Relaxed surfaces of SiCAlN (Pmn21)

Miller indices refer to the conventional cell with roughly a = 3.1 Å, b = 5.4 Å, c = 5.0 Å. A slab's termination, or an adsorbate's site, needn't be the most stable one. Unless it was free, the lattice is the bulk crystal's, which may come from another functional.

A (010) slab (6 Al, 6 C, 6 N and 6 Si atoms), relaxed in r2SCAN with the first 8 atoms held:
24
Lattice="3.0869 0 0 0 5.037 0 0 0 28.2283" pbc="T T F"
Si 0 0.028 12.307
C 0 3.196 12.365
C 1.543 0.678 13.129
Si 1.543 2.546 13.188
N 1.543 3.073 14.919
Al 1.543 5.001 14.975
N 0 0.554 15.922
Al 0 2.482 15.866
C 0 3.292 7.119
Si 0 5.012 7.224
C 1.543 0.772 7.757
Si 1.543 2.627 7.787
N 1.543 3.073 9.585
Al 1.543 4.988 9.646
Al 0 2.491 10.512
N 0 0.558 10.567
Si 0 0.047 17.669
C 0 3.209 17.718
C 1.543 0.682 18.479
Si 1.543 2.54 18.5
N 1.543 3.098 20.294
Al 1.543 5.025 20.425
Al 0 2.309 20.932
N 0 0.574 21.216

A (110) slab (8 Al, 8 C, 8 N and 8 Si atoms), relaxed in r2SCAN:
32
Lattice="5.037 0 0 0 6.1738 0 0 0 22.895" pbc="T T F"
C 0.71 2.659 7.04
N 0.604 5.838 7.082
Al 2.379 5.81 7.206
Si 2.404 2.691 7.285
Si 0.08 1.146 7.822
N 3.112 4.212 7.818
Al 5.036 4.264 7.792
C 3.25 1.209 7.904
C 0.676 1.103 9.648
Si 2.533 1.153 9.696
Al 2.466 4.248 9.696
N 0.549 4.297 9.696
N 3.075 2.655 10.52
Al 5.009 2.704 10.538
Si 0.033 5.791 10.548
C 3.198 5.843 10.583
C 0.68 5.733 12.312
Si 2.551 5.785 12.347
N 0.557 2.747 12.375
Al 2.491 2.698 12.357
N 3.067 1.105 13.199
Al 4.984 1.154 13.199
Si 0.015 4.249 13.199
C 3.195 4.299 13.247
C 0.731 4.194 14.991
Al 2.517 1.138 15.103
N 0.594 1.191 15.077
Si 2.599 4.257 15.073
Si 4.923 2.711 15.61
Al 4.897 5.766 15.689
N 3.123 5.738 15.813
C 3.229 2.743 15.855

A (100) slab (8 Al, 8 C, 8 N and 8 Si atoms), relaxed in r2SCAN:
32
Lattice="5.037 0 0 0 5.3467 0 0 0 24.7241" pbc="T T F"
C 0.726 0.398 6.967
N 3.134 2.158 6.993
Al 4.932 2.086 7.09
Si 2.425 0.636 7.226
Al 2.489 3.138 8.444
N 0.563 3.178 8.475
Si 0.054 4.903 8.456
C 3.225 4.956 8.506
C 0.679 0.372 10.047
N 3.069 2.182 10.038
Al 5.003 2.226 10.048
Si 2.546 0.45 10.063
Al 2.483 3.121 11.584
N 0.554 3.171 11.59
Si 0.031 4.903 11.587
C 3.2 4.966 11.592
C 0.682 0.381 13.132
Si 2.55 0.443 13.137
N 3.073 2.176 13.134
Al 5.002 2.226 13.14
Al 2.485 3.121 14.677
N 0.55 3.165 14.686
Si 0.028 4.896 14.661
C 3.197 4.975 14.677
C 0.707 0.391 16.219
N 3.081 2.168 16.249
Si 2.573 0.444 16.268
Al 5.007 2.208 16.28
Si 4.943 4.711 17.498
Al 2.414 3.261 17.634
N 0.615 3.189 17.731
C 3.245 4.949 17.757

A (130) slab (14 Al, 14 C, 14 N and 14 Si atoms), relaxed in r2SCAN:
56
Lattice="5.037 0 0 0 10.6934 0 0 0 23.2914" pbc="T T F"
N 3.107 2.451 6.987
C 0.731 9.57 6.979
N 0.609 4.234 7.086
C 3.277 7.839 7.118
Al 4.866 2.617 7.209
Al 2.401 4.094 7.184
Si 5.017 7.983 7.242
Si 2.433 9.387 7.258
Al 2.486 1.567 8.488
Si 0.051 5.118 8.505
C 0.711 6.857 8.489
Si 2.572 6.884 8.526
N 3.086 10.456 8.496
Al 5.008 10.492 8.513
N 0.561 1.587 8.593
C 3.221 5.157 8.605
C 0.68 4.209 10.046
Si 0.029 2.46 10.117
Si 2.549 4.222 10.105
N 3.071 7.762 10.058
Al 5.001 7.802 10.106
N 0.549 9.619 10.143
Al 2.479 9.578 10.119
C 3.194 2.471 10.152
C 0.68 1.526 11.589
Si 2.548 1.557 11.64
N 3.078 5.094 11.599
Al 5.006 5.125 11.641
N 0.559 6.936 11.693
Al 2.487 6.905 11.65
Si 0.029 10.473 11.651
C 3.198 10.504 11.703
N 3.068 2.411 13.148
C 0.676 9.559 13.139
Al 4.997 2.452 13.172
Al 2.483 4.228 13.186
N 0.553 4.268 13.234
Si 0.03 7.808 13.187
C 3.198 7.821 13.245
Si 2.547 9.57 13.175
C 0.703 6.873 14.686
N 3.079 10.443 14.698
Al 2.49 1.538 14.778
N 0.568 1.574 14.795
Si 0.054 5.146 14.765
C 3.23 5.173 14.803
Si 2.57 6.912 14.786
Al 5.005 10.463 14.803
Si 4.952 2.643 16.033
Si 2.498 4.047 16.049
Al 4.919 7.936 16.107
Al 2.348 9.413 16.083
C 0.759 4.191 16.174
N 3.127 7.796 16.205
C 3.249 2.46 16.313
N 0.589 9.579 16.304

A (120) slab (24 Al, 24 C, 24 N and 24 Si atoms), relaxed in r2SCAN:
96
Lattice="5.037 0 0 0 16.3344 0 0 0 26.4785" pbc="T T F"
C 0.734 14.249 6.952
Si 2.432 14.13 7.245
C 3.284 12.594 7.434
Si 5.023 12.751 7.525
N 0.592 0.906 8.096
N 0.613 9.024 8.1
Al 2.369 0.834 8.202
Al 2.405 8.907 8.223
N 3.096 15.456 8.22
Al 5.023 15.518 8.225
N 3.114 7.259 8.356
Al 4.874 7.461 8.54
C 0.713 11.874 8.957
Si 2.572 11.911 8.987
C 0.702 3.759 9.065
Si 0.071 2.062 9.29
Si 2.4 3.699 9.332
Si 0.054 10.172 9.315
C 3.238 2.088 9.387
C 3.224 10.233 9.403
Al 2.492 6.691 10.002
Al 2.47 14.849 10.025
N 0.545 14.904 10.033
N 0.568 6.73 10.103
N 3.072 13.072 10.319
N 3.099 4.92 10.367
Al 5.018 4.956 10.368
Al 5.003 13.121 10.356
C 0.67 1.415 10.999
C 0.683 9.582 11.006
Si 2.53 1.443 11.066
Si 2.552 9.607 11.058
Si 0.034 16.039 11.345
Si 0.033 7.882 11.421
C 3.196 16.074 11.394
C 3.199 7.901 11.452
Al 2.483 12.53 12.044
N 0.55 4.427 12.14
Al 2.473 4.39 12.117
N 0.556 12.571 12.081
N 3.071 2.589 12.349
Al 5.007 2.629 12.386
N 3.08 10.75 12.351
Al 5.007 10.788 12.391
C 0.681 7.254 13.049
C 0.676 15.406 12.985
Si 2.541 15.446 13.039
Si 2.549 7.294 13.087
Si 0.023 5.555 13.439
Si 0.03 13.707 13.392
C 3.199 13.747 13.429
C 3.195 5.595 13.493
Al 2.488 2.038 14.093
N 0.553 2.078 14.13
Al 2.489 10.214 14.088
N 0.561 10.251 14.128
N 3.068 0.24 14.339
Al 4.992 0.277 14.362
N 3.075 8.43 14.398
Al 5.002 8.471 14.434
C 0.68 13.1 15.026
C 0.677 4.928 15.084
Si 2.553 4.963 15.134
Si 2.552 13.12 15.057
Si 0.012 3.224 15.413
Si 0.033 11.394 15.42
C 3.189 3.252 15.479
C 3.201 11.419 15.472
Al 2.484 7.881 16.123
Al 2.499 16.046 16.111
N 0.58 16.082 16.111
N 0.553 7.93 16.159
N 3.063 6.097 16.445
N 3.086 14.271 16.376
Al 4.989 6.152 16.453
Al 5.01 14.31 16.477
Si 4.918 0.968 17.146
C 0.72 2.579 17.092
C 0.705 10.768 17.076
Si 2.589 2.605 17.189
Si 2.572 10.83 17.163
C 3.221 0.908 17.413
Si 0.054 9.09 17.492
C 3.232 9.127 17.521
Al 2.356 13.541 17.938
N 0.595 13.743 18.122
Al 4.887 3.833 18.276
N 0.578 5.545 18.258
Al 2.505 5.483 18.254
Al 4.924 12.094 18.255
N 3.111 3.761 18.382
N 3.131 11.977 18.379
Si 2.505 8.25 18.953
C 0.766 8.408 19.045
Si 4.951 6.872 19.234
C 3.253 6.752 19.527
